Relaxed structures: SrPdPt2O6

In SrPdPt2O6, every Sr atom was replaced by Ba or Pb. Each began in the structure of SrPdPt2O6, and the atoms and the lattice relaxed within its symmetry.

SrPdPt2O6 (Cmmm), relaxed in PBEsol (Quantum ESPRESSO):
{"group": "Cmmm", "cell": {"a": 7.32, "b": 10.345, "c": 3.221}, "sites": [["O", "4j", 0, 0.1722, 0.5], ["O", "8p", 0.2028, 0.3677, 0], ["Pd", "2b", 0, 0.5, 0], ["Pt", "4f", 0.25, 0.25, 0.5], ["Sr", "2a", 0, 0, 0]]}

SrPdPt2O6 (Cmmm), relaxed in LDA (VASP):
{"group": "Cmmm", "cell": {"a": 7.266, "b": 10.247, "c": 3.204}, "sites": [["O", "4j", 0, 0.1722, 0.5], ["O", "8p", 0.2014, 0.368, 0], ["Pd", "2b", 0, 0.5, 0], ["Pt", "4f", 0.25, 0.25, 0.5], ["Sr", "2a", 0, 0, 0]]}

SrPdPt2O6 (Cmmm), relaxed in LAK (VASP):
{"group": "Cmmm", "cell": {"a": 7.432, "b": 10.545, "c": 3.269}, "sites": [["O", "4j", 0, 0.1724, 0.5], ["O", "8p", 0.2028, 0.3674, 0], ["Pd", "2b", 0, 0.5, 0], ["Pt", "4f", 0.25, 0.25, 0.5], ["Sr", "2a", 0, 0, 0]]}

SrPdPt2O6 (Cmmm), relaxed in SCAN+rVV10 (VASP):
{"group": "Cmmm", "cell": {"a": 7.318, "b": 10.379, "c": 3.205}, "sites": [["O", "4j", 0, 0.1734, 0.5], ["O", "8p", 0.2018, 0.3675, 0], ["Pd", "2b", 0, 0.5, 0], ["Pt", "4f", 0.25, 0.25, 0.5], ["Sr", "2a", 0, 0, 0]]}

BaPdPt2O6 (Cmmm), relaxed in PBEsol (Quantum ESPRESSO) (doubtful: two programs disagree under PBEsol):
{"group": "Cmmm", "cell": {"a": 7.403, "b": 10.639, "c": 3.259}, "sites": [["Ba", "2a", 0, 0, 0], ["O", "4j", 0, 0.1827, 0.5], ["O", "8p", 0.1968, 0.364, 0], ["Pd", "2b", 0, 0.5, 0], ["Pt", "4f", 0.25, 0.25, 0.5]]}

BaPdPt2O6 (Cmmm), relaxed in SCAN+rVV10 (VASP):
{"group": "Cmmm", "cell": {"a": 7.435, "b": 10.627, "c": 3.219}, "sites": [["Ba", "2a", 0, 0, 0], ["O", "4j", 0, 0.1837, 0.5], ["O", "8p", 0.1968, 0.3648, 0], ["Pd", "2b", 0, 0.5, 0], ["Pt", "4f", 0.25, 0.25, 0.5]]}

PbPdPt2O6 (Cmmm), relaxed in PBEsol (Quantum ESPRESSO):
{"group": "Cmmm", "cell": {"a": 7.304, "b": 10.468, "c": 3.235}, "sites": [["O", "4j", 0, 0.1735, 0.5], ["O", "8p", 0.1995, 0.366, 0], ["Pb", "2a", 0, 0, 0], ["Pd", "2b", 0, 0.5, 0], ["Pt", "4f", 0.25, 0.25, 0.5]]}

PbPdPt2O6 (Cmmm), relaxed in LDA (VASP):
{"group": "Cmmm", "cell": {"a": 7.227, "b": 10.329, "c": 3.234}, "sites": [["O", "4j", 0, 0.1719, 0.5], ["O", "8p", 0.1989, 0.3665, 0], ["Pb", "2a", 0, 0, 0], ["Pd", "2b", 0, 0.5, 0], ["Pt", "4f", 0.25, 0.25, 0.5]]}

PbPdPt2O6 (Cmmm), relaxed in LAK (VASP):
{"group": "Cmmm", "cell": {"a": 7.462, "b": 10.705, "c": 3.261}, "sites": [["O", "4j", 0, 0.1758, 0.5], ["O", "8p", 0.1994, 0.3657, 0], ["Pb", "2a", 0, 0, 0], ["Pd", "2b", 0, 0.5, 0], ["Pt", "4f", 0.25, 0.25, 0.5]]}

PbPdPt2O6 (Cmmm), relaxed in SCAN+rVV10 (VASP):
{"group": "Cmmm", "cell": {"a": 7.344, "b": 10.522, "c": 3.183}, "sites": [["O", "4j", 0, 0.177, 0.5], ["O", "8p", 0.1991, 0.3666, 0], ["Pb", "2a", 0, 0, 0], ["Pd", "2b", 0, 0.5, 0], ["Pt", "4f", 0.25, 0.25, 0.5]]}

BaPdPt2O6 (Cmmm), held on the lattice of SrPdPt2O6, relaxed in r2SCAN (VASP):
{"group": "Cmmm", "cell": {"a": 7.366, "b": 10.42, "c": 3.229}, "sites": [["Ba", "2a", 0, 0, 0], ["O", "4j", 0, 0.1829, 0.5], ["O", "8p", 0.1966, 0.3654, 0], ["Pd", "2b", 0, 0.5, 0], ["Pt", "4f", 0.25, 0.25, 0.5]]}

BaPdPt2O6 (Cmmm), held on the lattice of SrPdPt2O6, relaxed in PBEsol (Quantum ESPRESSO):
{"group": "Cmmm", "cell": {"a": 7.32, "b": 10.345, "c": 3.221}, "sites": [["Ba", "2a", 0, 0, 0], ["O", "4j", 0, 0.1834, 0.5], ["O", "8p", 0.1971, 0.365, 0], ["Pd", "2b", 0, 0.5, 0], ["Pt", "4f", 0.25, 0.25, 0.5]]}

BaPdPt2O6 (Cmmm), held on the lattice of SrPdPt2O6, relaxed in SCAN+rVV10 (VASP):
{"group": "Cmmm", "cell": {"a": 7.317, "b": 10.379, "c": 3.206}, "sites": [["Ba", "2a", 0, 0, 0], ["O", "4j", 0, 0.1833, 0.5], ["O", "8p", 0.1965, 0.3651, 0], ["Pd", "2b", 0, 0.5, 0], ["Pt", "4f", 0.25, 0.25, 0.5]]}
